Relaxed structures from a DFT study of N on O's site in amorphous In-Ga-Zn oxide (In:Ga:Zn = 3:1:1)

They can include metastable forms and reference structures, such as a clean host or a free molecule. Learned potentials proposed many of the starting structures, and made any amorphous part.

A periodic cell (Ga14In42NO97Zn14, charge +1), relaxed in r2SCAN:
168
Lattice="12.9138 0 0 0 12.9138 0 0 0 12.9138" pbc="T T T"
In 5.042 7.325 0.025
O 9.054 12.784 0.001
In 4.781 10.668 0.058
O 3.803 12.529 0.171
O 11.422 1.808 0.304
Ga 5.158 0.868 0.386
O 4.124 2.477 0.443
O 8.696 9.786 0.443
Ga 9.542 1.578 0.52
O 1.131 5.913 0.62
In 2.038 2.456 0.714
O 11.683 8.356 0.674
O 11.348 4.856 1.032
Zn 2.407 9.017 0.955
In 0.107 12.736 0.969
O 8.606 6.097 1.137
O 6 5.222 1.164
O 1.133 10.823 1.23
O 6.336 11.753 1.246
Ga 2.827 5.838 1.276
O 6.258 8.384 1.501
O 6.307 1.59 1.645
Ga 11.854 3.072 1.638
O 3.697 7.357 1.71
Ga 12.583 9.674 1.719
O 11.395 11.236 1.661
In 12.446 6.637 1.758
O 3.831 10.147 1.929
O 1.891 0.659 2.017
O 0.69 3.189 2.113
In 5.224 3.508 2.094
O 1.081 8.31 2.137
O 3.186 4.316 2.213
In 7.507 10.105 2.153
O 9.55 1.761 2.435
Ga 7.1 0.143 2.458
In 2.776 11.782 2.501
In 7.095 6.629 2.581
O 12.172 0.629 2.775
In 9.706 4.911 2.79
O 8.509 11.91 2.793
N 10.449 2.856 2.948
In 4.699 8.639 3.114
In 10.454 12.472 3.246
O 8.373 8.516 3.315
O 10.996 6.524 3.48
O 12.045 9.239 3.456
O 7.855 5.028 3.642
O 0.82 6.073 3.636
In 0.915 0.842 3.943
In 1.907 4.139 3.881
Ga 1.463 7.832 3.889
O 6.096 10.077 3.936
O 5.334 3.237 4.074
O 5.883 7.218 4.144
O 6.677 0.551 4.243
In 10.255 8.539 4.172
O 1.224 11.552 4.151
O 3.869 12.457 4.289
O 3.203 7.949 4.42
O 2.437 2.141 4.55
Zn 4.397 1.614 4.642
O 10.755 10.908 4.754
Ga 12.671 10.404 4.878
O 9.975 0.701 5.005
Zn 6.787 4.216 5.013
Zn 8.186 1.351 5.144
O 0.158 3.728 5.113
In 5.835 11.783 5.113
In 11.188 2.467 5.18
In 12.178 5.661 5.156
O 0.688 8.717 5.316
In 7.296 8.83 5.296
O 10.439 4.503 5.467
O 2.966 4.863 5.641
In 4.378 6.641 5.596
O 12.844 1.193 5.848
In 2.503 11.519 5.896
O 9.222 8.235 5.964
O 8.068 3.081 6.073
O 7.628 10.939 6.157
Zn 1.341 2.517 6.253
In 9.712 11.778 6.339
O 5.734 5.221 6.375
O 5.05 1.843 6.497
O 5.808 8.101 6.628
O 0.096 11.083 6.568
O 0.337 6.457 6.736
O 2.812 9.719 6.769
Ga 1.611 8.296 6.901
O 4.699 11.697 6.857
In 4.318 3.825 7.113
Ga 9.519 4.308 7.081
O 8.294 0.449 7.226
Zn 1.859 5.302 7.278
O 3.048 7.092 7.287
O 2.096 12.805 7.437
In 6.945 2.128 7.6
O 2.645 2.533 7.591
O 10.631 2.754 7.603
Zn 6.793 6.602 7.603
In 4.655 9.61 7.614
In 0.02 0.056 7.744
O 10.829 12.903 7.758
O 8.236 5.313 7.896
Zn 9.443 8.665 7.901
O 10.309 10.349 7.862
In 3.919 0.67 7.954
Zn 12.293 9.946 8.023
In 7.118 11.825 8.207
O 10.846 5.169 8.437
Ga 9.722 1.303 8.5
O 0.644 8.564 8.454
O 5.697 3.359 8.737
O 3.268 4.838 8.736
O 6.281 10.096 8.727
O 5.873 0.525 8.786
O 0.559 4.527 8.79
In 12.529 6.605 8.756
Ga 11.84 3.585 8.938
O 8.017 7.849 8.942
Ga 3.745 6.681 9.052
O 8.315 2.293 9.234
O 10.886 7.849 9.169
O 0.119 1.892 9.252
O 5.601 6.486 9.283
O 12.561 11.487 9.341
O 4.163 8.651 9.444
In 2.029 3.041 9.527
In 9.34 6.304 9.556
In 10.414 11.603 9.642
Zn 6.511 4.826 9.738
O 8.353 11.817 9.897
O 3.501 1.432 10.09
O 2.264 7.02 10.143
In 6.353 8.563 10.106
O 10.406 0.807 10.239
In 5.642 1.94 10.339
In 2.43 9.109 10.517
Zn 9.203 3.086 10.728
O 8.243 4.891 10.704
O 11.206 3.506 10.761
O 2.217 11.292 10.787
O 12.506 6.272 10.97
Ga 0.388 11.11 10.991
O 10.505 10.06 11.109
In 12.141 1.435 11.189
In 11.593 8.248 11.314
Zn 2.732 0.136 11.401
O 5.89 3.753 11.441
O 0.503 9.304 11.377
In 1.53 5.715 11.496
O 2.141 3.692 11.573
O 9.989 6.831 11.63
O 6.251 10.232 11.619
O 6.165 0.611 11.797
O 6.794 7.286 11.808
In 7.477 11.907 11.758
Zn 4.099 4.007 11.951
Zn 11.158 5.142 11.964
O 12.161 12.173 12.018
O 1.134 1.101 12.271
O 3.626 8.955 12.339
O 3.638 5.803 12.456
O 8.751 3.004 12.653
In 7.491 4.71 12.659
In 8.605 7.823 12.806
In 10.314 11.07 12.865

A periodic cell (Ga14In42NO97Zn14, charge +1), relaxed in HSE06:
168
Lattice="12.9138 0 0 0 12.9138 0 0 0 12.9138" pbc="T T T"
In 5.029 7.379 0.028
In 4.833 10.709 0.105
O 3.857 12.556 0.073
O 11.406 1.808 0.265
Ga 5.16 0.902 0.379
Ga 9.541 1.551 0.496
O 4.097 2.498 0.476
O 8.767 9.687 0.532
O 1.154 5.92 0.612
In 2.029 2.383 0.687
O 11.711 8.315 0.67
O 11.379 4.845 1.011
Zn 2.407 9.045 0.996
In 0.118 12.669 0.959
O 8.588 6.061 1.127
O 6.021 5.174 1.196
Ga 2.84 5.857 1.287
O 1.114 10.776 1.27
O 6.282 11.718 1.372
O 6.254 8.371 1.519
Ga 11.869 3.052 1.6
O 11.382 11.211 1.648
O 6.269 1.577 1.682
In 12.468 6.612 1.749
O 3.676 7.402 1.699
Ga 12.544 9.636 1.745
O 1.908 0.586 2.005
O 3.83 10.168 1.961
O 0.714 3.143 2.069
In 5.202 3.505 2.127
O 1.059 8.298 2.17
In 7.523 10.097 2.16
O 3.215 4.381 2.271
O 9.571 1.774 2.402
Ga 7.06 0.123 2.492
In 7.087 6.612 2.586
In 2.719 11.716 2.608
O 12.171 0.62 2.72
In 9.7 4.877 2.734
O 8.517 11.931 2.763
N 10.456 2.848 2.896
In 4.702 8.631 3.122
In 10.453 12.484 3.239
O 8.353 8.496 3.334
O 11 6.454 3.465
O 11.976 9.21 3.487
O 0.818 6.058 3.64
O 7.906 5.067 3.67
In 0.892 0.882 3.893
In 1.933 4.145 3.89
Ga 1.463 7.812 3.905
O 6.097 10.048 3.956
O 5.367 3.234 4.089
O 5.854 7.184 4.123
O 1.147 11.574 4.143
In 10.232 8.399 4.15
O 6.63 0.515 4.27
O 3.204 7.933 4.419
O 3.796 12.36 4.407
O 2.448 2.125 4.515
Zn 4.41 1.643 4.693
O 10.801 11.001 4.763
Ga 12.626 10.407 4.876
O 9.95 0.73 4.978
O 0.169 3.684 5.046
Zn 6.81 4.237 5.024
In 11.177 2.449 5.143
In 12.184 5.595 5.138
In 5.792 11.741 5.108
Zn 8.143 1.325 5.198
O 0.725 8.752 5.312
In 7.318 8.845 5.303
O 10.466 4.448 5.5
O 2.972 4.866 5.647
In 4.387 6.643 5.594
O 12.846 1.184 5.823
In 2.358 11.516 5.922
O 9.233 8.219 5.953
O 8.053 3.085 6.102
O 7.662 10.933 6.121
Zn 1.359 2.49 6.227
In 9.698 11.778 6.331
O 5.725 5.232 6.384
O 5.047 1.873 6.538
O 5.827 8.114 6.608
O 0.152 11.088 6.566
O 0.3 6.418 6.706
O 2.879 9.766 6.762
Ga 1.66 8.353 6.891
O 4.902 11.724 6.975
In 4.316 3.854 7.141
Ga 9.518 4.28 7.099
O 8.255 0.467 7.194
Zn 1.857 5.333 7.267
O 3.055 7.124 7.279
O 2.105 12.832 7.45
In 6.948 2.162 7.644
O 2.64 2.56 7.589
O 10.629 2.745 7.644
Zn 6.799 6.604 7.611
In 4.705 9.618 7.626
In 0.005 0.076 7.748
O 10.816 12.9 7.727
O 10.336 10.337 7.832
O 8.249 5.311 7.904
Zn 9.455 8.657 7.899
In 3.931 0.685 7.954
Zn 12.31 9.945 8.013
In 7.026 11.852 8.114
O 0.633 8.533 8.4
Ga 9.718 1.282 8.508
O 10.834 5.167 8.459
O 3.251 4.879 8.726
In 12.502 6.598 8.715
O 6.35 10.076 8.725
O 5.869 0.574 8.832
O 5.695 3.395 8.756
O 0.542 4.519 8.78
Ga 11.829 3.581 8.948
O 8.032 7.839 8.952
Ga 3.748 6.716 9.051
O 8.336 2.29 9.24
O 10.887 7.839 9.174
O 0.119 1.88 9.26
O 5.597 6.52 9.282
O 12.548 11.494 9.319
O 4.176 8.696 9.446
In 2.007 3.058 9.512
In 9.335 6.298 9.56
In 10.404 11.572 9.611
Zn 6.486 4.864 9.776
O 8.351 11.873 9.755
O 3.481 1.452 10.072
In 6.382 8.592 10.114
O 10.428 0.755 10.219
O 2.328 7.061 10.202
In 5.579 1.986 10.346
In 2.475 9.14 10.566
Zn 9.191 3.12 10.725
O 8.219 4.918 10.742
O 11.197 3.493 10.758
O 2.19 11.286 10.755
O 12.527 6.279 10.943
Ga 0.367 11.097 10.964
O 10.491 10.067 11.108
In 12.131 1.405 11.18
In 11.594 8.247 11.299
O 0.498 9.296 11.329
Zn 2.736 0.117 11.364
O 2.139 3.716 11.547
O 5.859 3.773 11.454
In 1.539 5.736 11.492
O 10.003 6.832 11.621
O 6.299 10.333 11.635
In 7.477 12.027 11.579
O 6.216 0.722 11.814
O 6.772 7.367 11.815
Zn 11.189 5.145 11.943
Zn 4.075 4.031 11.989
O 12.167 12.147 12.022
O 1.126 1.071 12.256
O 3.661 9.021 12.37
O 3.662 5.831 12.484
O 8.729 2.972 12.645
In 7.472 4.647 12.685
In 8.608 7.777 12.803
In 10.271 11.048 12.873
O 9.033 12.764 12.852

A periodic cell (Ga14In42NO97Zn14, net moment 1 μB), relaxed in r2SCAN:
168
Lattice="12.9138 0 0 0 12.9138 0 0 0 12.9138" pbc="T T T"
In 5.003 7.344 0.016
In 4.8 10.659 0.102
O 3.765 12.503 0.243
O 11.335 1.823 0.391
O 4.071 2.454 0.441
O 8.653 9.753 0.42
Ga 5.151 0.819 0.462
Ga 9.448 1.473 0.49
O 1.115 5.963 0.634
In 1.998 2.479 0.735
O 11.663 8.38 0.678
O 11.399 4.885 0.93
Zn 2.38 9.04 0.951
In 0.021 12.762 0.999
O 8.523 6.135 1.087
O 5.964 5.195 1.187
O 1.097 10.858 1.23
O 6.429 11.832 1.153
Ga 2.798 5.856 1.307
O 6.193 8.423 1.496
Ga 11.802 3.179 1.641
O 3.669 7.38 1.709
Ga 12.568 9.696 1.722
O 11.336 11.235 1.653
O 6.168 1.587 1.757
In 12.378 6.632 1.752
O 3.81 10.161 1.948
O 1.828 0.682 2.018
O 0.663 3.201 2.138
In 5.182 3.49 2.118
O 1.06 8.323 2.134
In 7.456 10.093 2.134
O 9.024 1.185 2.245
O 3.153 4.329 2.231
Ga 7.358 0.284 2.464
In 7.085 6.63 2.548
In 2.775 11.832 2.452
O 12.104 0.6 2.817
In 4.664 8.634 3.129
O 8.389 11.681 3.064
In 10.324 12.494 3.211
N 10.847 3.191 3.291
O 8.346 8.48 3.314
In 9.716 4.944 3.506
O 12.061 9.282 3.462
O 11.016 6.628 3.575
O 7.746 5.02 3.686
O 0.806 6.079 3.651
In 0.876 0.853 3.935
In 1.883 4.141 3.909
Ga 1.433 7.854 3.883
O 6.034 10.056 3.971
O 5.251 3.299 4.119
O 5.854 7.191 4.121
In 10.228 8.677 4.175
O 1.25 11.574 4.162
O 3.91 12.507 4.243
O 6.74 0.644 4.26
O 3.171 7.928 4.422
Zn 4.423 1.619 4.645
O 2.421 2.143 4.551
O 10.756 10.918 4.757
Ga 12.688 10.438 4.887
O 10.005 0.748 5.016
In 5.923 11.837 5.042
Zn 6.699 4.207 5.074
Zn 8.23 1.416 5.178
In 12.238 5.749 5.228
In 11.286 2.471 5.348
O 0.196 3.803 5.287
O 0.667 8.718 5.329
In 7.279 8.84 5.277
O 10.412 4.715 5.592
In 4.363 6.639 5.597
O 2.96 4.865 5.673
In 2.6 11.575 5.841
O 0.012 1.185 5.884
O 9.203 8.292 5.965
O 8.085 3.151 6.101
O 7.64 10.979 6.168
Zn 1.416 2.511 6.282
In 9.72 11.803 6.327
O 5.713 5.248 6.431
O 5.073 1.88 6.521
O 5.803 8.113 6.615
O 0.077 11.076 6.59
O 2.828 9.752 6.702
O 0.372 6.523 6.809
O 4.75 11.743 6.804
Ga 1.614 8.342 6.915
In 4.323 3.842 7.166
Ga 9.496 4.323 7.194
O 8.32 0.499 7.256
Zn 1.867 5.316 7.302
O 3.051 7.125 7.292
O 2.142 12.783 7.439
O 10.758 2.787 7.501
In 6.961 2.165 7.64
O 2.684 2.521 7.65
Zn 6.773 6.649 7.628
In 4.653 9.639 7.575
O 10.873 0.016 7.72
In 0.067 0.024 7.757
O 8.228 5.405 7.926
Zn 9.416 8.704 7.902
O 10.286 10.39 7.878
In 3.953 0.673 7.963
Zn 12.26 9.951 8.05
In 7.116 11.851 8.183
Ga 9.793 1.351 8.424
O 10.823 5.144 8.526
O 0.682 8.626 8.493
O 6.252 10.134 8.705
O 5.901 0.573 8.826
O 5.713 3.378 8.796
O 0.573 4.549 8.806
O 3.265 4.861 8.762
In 12.537 6.629 8.793
O 8.527 2.572 9.023
Ga 11.879 3.589 8.96
O 8.007 7.913 8.98
Ga 3.734 6.716 9.055
O 10.891 7.87 9.132
O 0.122 1.903 9.28
O 5.582 6.518 9.291
O 4.132 8.695 9.414
O 12.536 11.508 9.357
In 2.019 3.043 9.565
In 9.314 6.348 9.582
In 10.381 11.652 9.651
Zn 6.485 4.874 9.816
O 8.319 11.833 9.88
O 3.461 1.415 10.123
In 6.311 8.615 10.098
O 10.391 0.865 10.183
O 2.266 7.044 10.162
In 5.537 1.969 10.399
In 2.404 9.145 10.499
Zn 9.205 3.121 10.719
O 11.235 3.503 10.78
O 8.228 4.928 10.761
O 2.187 11.326 10.789
O 12.519 6.309 10.964
Ga 0.361 11.138 11.01
O 10.509 10.06 11.064
In 12.096 1.458 11.229
In 11.593 8.27 11.317
O 0.493 9.333 11.403
Zn 2.695 0.143 11.468
O 5.87 3.779 11.478
In 1.535 5.74 11.52
O 2.119 3.713 11.593
O 9.999 6.863 11.608
O 6.184 10.258 11.577
In 7.419 11.914 11.747
O 6.108 0.633 11.822
O 6.723 7.342 11.777
Zn 11.171 5.162 11.935
Zn 4.085 4.013 12.028
O 12.125 12.201 12.02
O 1.084 1.127 12.295
O 3.596 8.982 12.337
O 3.612 5.811 12.481
O 8.685 2.906 12.59
In 7.513 4.658 12.736
O 9.103 12.704 12.694
In 8.554 7.803 12.762
In 10.288 10.995 12.85

A periodic cell (Ga14In42NO97Zn14, net moment 1 μB), relaxed in HSE06:
168
Lattice="12.9138 0 0 0 12.9138 0 0 0 12.9138" pbc="T T T"
In 4.974 7.405 0.004
In 4.816 10.69 0.132
O 3.779 12.515 0.206
Ga 5.123 0.853 0.443
O 11.307 1.84 0.381
O 8.678 9.697 0.416
Ga 9.433 1.462 0.466
O 4.035 2.47 0.466
O 1.137 5.975 0.639
In 1.972 2.442 0.723
O 11.693 8.342 0.684
O 11.431 4.888 0.92
O 8.464 6.127 1.028
Zn 2.377 9.065 0.991
In 0.026 12.718 0.99
O 5.984 5.115 1.215
O 6.455 11.802 1.162
Ga 2.814 5.87 1.323
O 1.09 10.831 1.261
O 6.193 8.413 1.504
Ga 11.802 3.184 1.63
O 11.331 11.208 1.628
O 3.666 7.411 1.703
Ga 12.551 9.668 1.736
O 6.125 1.554 1.772
In 12.394 6.611 1.764
O 1.823 0.641 2.01
O 3.825 10.184 1.971
O 0.668 3.181 2.116
In 5.16 3.465 2.146
In 7.486 10.064 2.119
O 8.995 1.159 2.211
O 1.054 8.313 2.165
O 3.171 4.375 2.283
Ga 7.345 0.244 2.444
In 7.078 6.601 2.528
In 2.754 11.81 2.506
O 12.103 0.569 2.786
O 8.415 11.653 3.035
In 4.678 8.631 3.128
In 10.321 12.489 3.204
N 10.878 3.203 3.308
O 8.353 8.461 3.308
O 12.034 9.277 3.479
In 9.72 4.915 3.637
O 11.017 6.594 3.619
O 7.764 5.047 3.708
O 0.804 6.066 3.663
In 0.86 0.857 3.908
In 1.897 4.141 3.924
Ga 1.443 7.832 3.899
O 6.046 10.046 3.981
O 5.266 3.269 4.129
O 5.861 7.183 4.11
O 6.75 0.594 4.248
In 10.222 8.647 4.173
O 1.246 11.58 4.181
O 3.901 12.486 4.265
O 3.188 7.915 4.413
O 2.415 2.13 4.525
Zn 4.415 1.609 4.666
O 10.774 10.945 4.761
Ga 12.684 10.432 4.892
O 10.001 0.76 5.002
Zn 8.222 1.419 5.149
Zn 6.692 4.217 5.078
In 5.92 11.819 5.052
In 12.246 5.709 5.242
O 0.217 3.784 5.274
O 0.683 8.715 5.327
In 7.269 8.817 5.25
In 11.308 2.46 5.363
In 4.362 6.644 5.6
O 10.428 4.67 5.662
O 2.968 4.864 5.683
O 0.026 1.163 5.858
In 2.598 11.577 5.851
O 9.183 8.33 5.951
O 8.066 3.136 6.087
O 7.643 11.02 6.184
Zn 1.441 2.474 6.269
In 9.72 11.803 6.318
O 5.697 5.256 6.433
O 5.072 1.892 6.54
O 5.8 8.131 6.603
O 0.092 11.049 6.598
O 2.833 9.761 6.704
O 0.347 6.501 6.812
O 4.744 11.752 6.804
Ga 1.611 8.359 6.923
In 4.327 3.854 7.185
O 8.345 0.524 7.306
Ga 9.486 4.257 7.293
Zn 1.869 5.328 7.305
O 3.041 7.137 7.292
O 2.145 12.812 7.418
O 10.867 2.765 7.491
In 6.977 2.172 7.642
Zn 6.763 6.66 7.634
In 4.653 9.648 7.571
O 10.892 0.006 7.687
O 2.689 2.537 7.658
In 0.07 12.907 7.731
O 8.263 5.478 7.886
Zn 9.398 8.712 7.901
O 10.268 10.401 7.88
In 3.959 0.684 7.955
Zn 12.243 9.941 8.058
In 7.128 11.864 8.183
Ga 9.843 1.367 8.38
O 0.651 8.595 8.479
O 10.806 5.107 8.585
O 6.232 10.169 8.702
O 5.916 0.592 8.824
O 5.743 3.378 8.798
O 0.579 4.556 8.812
O 3.272 4.875 8.764
In 12.499 6.614 8.777
O 8.664 2.752 8.86
Ga 11.909 3.575 8.979
O 7.995 7.946 9.011
Ga 3.728 6.735 9.054
O 10.871 7.856 9.117
O 0.138 1.907 9.318
O 5.569 6.539 9.28
O 12.515 11.517 9.344
O 4.126 8.726 9.41
In 2.014 3.054 9.565
In 9.291 6.364 9.575
In 10.367 11.659 9.638
Zn 6.442 4.9 9.847
O 8.315 11.821 9.881
O 10.374 0.877 10.143
O 3.458 1.413 10.106
In 6.299 8.662 10.092
O 2.321 7.069 10.221
In 5.5 1.978 10.389
In 2.424 9.165 10.534
Zn 9.219 3.169 10.671
O 11.247 3.492 10.794
O 8.197 4.95 10.769
O 2.153 11.323 10.766
O 12.537 6.322 10.95
Ga 0.329 11.127 10.99
O 10.56 10.081 11.062
In 12.077 1.451 11.231
In 11.597 8.265 11.319
Zn 2.68 0.127 11.449
O 0.488 9.331 11.38
O 5.841 3.768 11.473
In 1.542 5.757 11.53
O 2.122 3.735 11.579
O 10.001 6.873 11.588
O 6.17 10.303 11.581
In 7.398 11.949 11.725
O 6.111 0.674 11.822
O 6.672 7.404 11.761
Zn 11.193 5.172 11.925
O 12.127 12.213 12.014
Zn 4.073 4.031 12.062
O 1.073 1.118 12.292
O 3.597 9.033 12.362
O 8.654 2.866 12.527
O 3.633 5.831 12.51
In 7.497 4.603 12.741
In 8.522 7.773 12.717
O 9.099 12.689 12.661
In 10.264 10.982 12.844

A periodic cell (Ga14In42NO97Zn14, charge -1), relaxed in r2SCAN:
168
Lattice="12.9138 0 0 0 12.9138 0 0 0 12.9138" pbc="T T T"
In 4.975 7.349 0.001
In 4.705 10.656 0.045
O 3.721 12.508 0.212
O 8.603 9.788 0.335
Ga 5.059 0.871 0.378
O 4.016 2.485 0.402
O 11.298 1.842 0.481
Ga 9.415 1.531 0.587
O 1.107 5.963 0.656
O 11.651 8.36 0.709
In 1.943 2.513 0.75
Zn 2.339 9.013 0.93
O 11.407 4.876 0.957
O 8.472 6.158 1.003
In 12.906 12.775 1.017
O 6.42 11.766 1.121
O 5.954 5.159 1.159
O 1.07 10.861 1.228
Ga 2.792 5.848 1.319
O 6.187 8.4 1.483
O 6.072 1.535 1.72
O 3.663 7.375 1.705
Ga 12.551 9.69 1.733
O 11.311 11.219 1.651
Ga 11.726 3.2 1.829
In 12.351 6.603 1.803
O 3.785 10.148 1.917
O 1.819 0.674 2.013
In 5.157 3.474 2.093
O 1.047 8.319 2.15
In 7.455 10.044 2.113
O 0.641 3.17 2.209
O 3.135 4.32 2.241
O 8.86 1.22 2.329
Ga 7.259 0.185 2.388
In 7.094 6.615 2.52
In 2.756 11.819 2.45
O 12.09 0.549 2.851
O 8.395 11.638 3.005
In 4.66 8.641 3.116
In 10.314 12.441 3.245
O 8.357 8.468 3.303
N 10.77 3.198 3.416
O 12.058 9.314 3.477
O 11.023 6.666 3.65
In 9.735 4.926 3.72
O 7.75 5.05 3.68
O 0.806 6.072 3.681
In 0.884 0.856 3.927
In 1.875 4.131 3.937
Ga 1.427 7.849 3.896
O 6.032 10.071 3.965
O 5.26 3.291 4.09
O 5.853 7.198 4.1
O 6.744 0.636 4.186
In 10.233 8.671 4.202
O 1.251 11.561 4.178
O 3.921 12.49 4.207
O 3.173 7.932 4.415
Zn 8.395 1.716 4.5
Zn 4.451 1.592 4.592
O 2.445 2.128 4.55
O 10.736 10.9 4.805
Ga 12.683 10.431 4.915
O 9.968 0.716 5.027
Zn 6.696 4.223 5.047
In 5.966 11.866 5.062
In 11.338 2.481 5.323
In 12.246 5.74 5.285
O 0.654 8.698 5.345
In 7.269 8.852 5.255
O 0.286 3.839 5.419
In 4.369 6.633 5.583
O 3.008 4.855 5.673
O 10.398 4.838 5.778
In 2.633 11.56 5.818
O 0.046 1.158 5.871
O 8.099 3.076 5.91
O 9.168 8.316 5.979
O 7.623 11.012 6.206
Zn 1.455 2.466 6.3
In 9.693 11.878 6.337
O 5.735 5.252 6.415
O 5.096 1.832 6.471
O 5.806 8.12 6.603
O 0.067 11.026 6.628
O 2.815 9.732 6.691
O 4.709 11.723 6.763
O 0.402 6.545 6.861
Ga 1.604 8.323 6.934
In 4.377 3.809 7.144
Zn 1.888 5.284 7.288
O 3.062 7.108 7.288
Ga 9.529 4.277 7.367
O 2.164 12.756 7.433
O 8.428 0.437 7.493
In 7.054 2.072 7.455
O 10.954 2.785 7.477
Zn 6.787 6.674 7.596
In 4.639 9.632 7.558
O 10.953 0.019 7.735
O 2.737 2.49 7.654
In 0.109 12.898 7.755
In 3.987 0.644 7.932
O 8.238 5.469 7.932
Zn 9.4 8.739 7.902
O 10.237 10.438 7.903
Zn 12.222 9.928 8.101
In 7.195 11.807 8.299
Ga 9.905 1.401 8.376
O 10.843 5.126 8.64
O 0.734 8.66 8.55
O 5.856 3.311 8.691
O 6.212 10.137 8.711
O 5.941 0.547 8.776
O 8.729 2.836 8.753
O 0.625 4.559 8.831
O 3.328 4.817 8.754
In 12.563 6.625 8.834
Ga 11.954 3.575 8.988
Ga 3.747 6.684 9.041
O 8.024 7.966 9.028
O 10.933 7.909 9.105
O 0.158 1.898 9.343
O 5.6 6.506 9.259
O 4.113 8.674 9.399
O 12.526 11.499 9.385
In 2.056 3.029 9.566
In 9.327 6.39 9.588
Zn 6.555 4.847 9.701
In 10.375 11.693 9.664
O 8.329 11.726 10.041
O 3.492 1.405 10.113
O 2.261 6.994 10.138
In 6.279 8.61 10.092
O 10.327 0.946 10.182
In 5.577 1.955 10.327
In 2.345 9.118 10.427
Zn 9.242 3.119 10.658
O 8.251 4.914 10.734
O 11.272 3.501 10.814
O 2.161 11.324 10.791
O 12.518 6.318 10.995
Ga 0.336 11.132 11.043
O 10.584 10.088 11.08
In 12.063 1.489 11.283
Zn 2.648 0.158 11.438
O 5.857 3.774 11.394
In 11.599 8.273 11.364
In 1.529 5.734 11.54
O 0.499 9.328 11.45
O 2.107 3.712 11.59
O 9.997 6.882 11.598
O 6.118 10.245 11.57
O 6.08 0.616 11.79
O 6.682 7.332 11.751
In 7.391 11.87 11.883
Zn 4.085 4.016 11.979
Zn 11.179 5.151 11.976
O 12.101 12.238 12.025
O 1.062 1.142 12.312
O 3.534 8.952 12.306
O 8.652 2.879 12.534
O 3.6 5.799 12.487
In 7.497 4.649 12.689
In 8.514 7.82 12.708
In 10.267 11.035 12.844
O 9.076 12.745 12.799
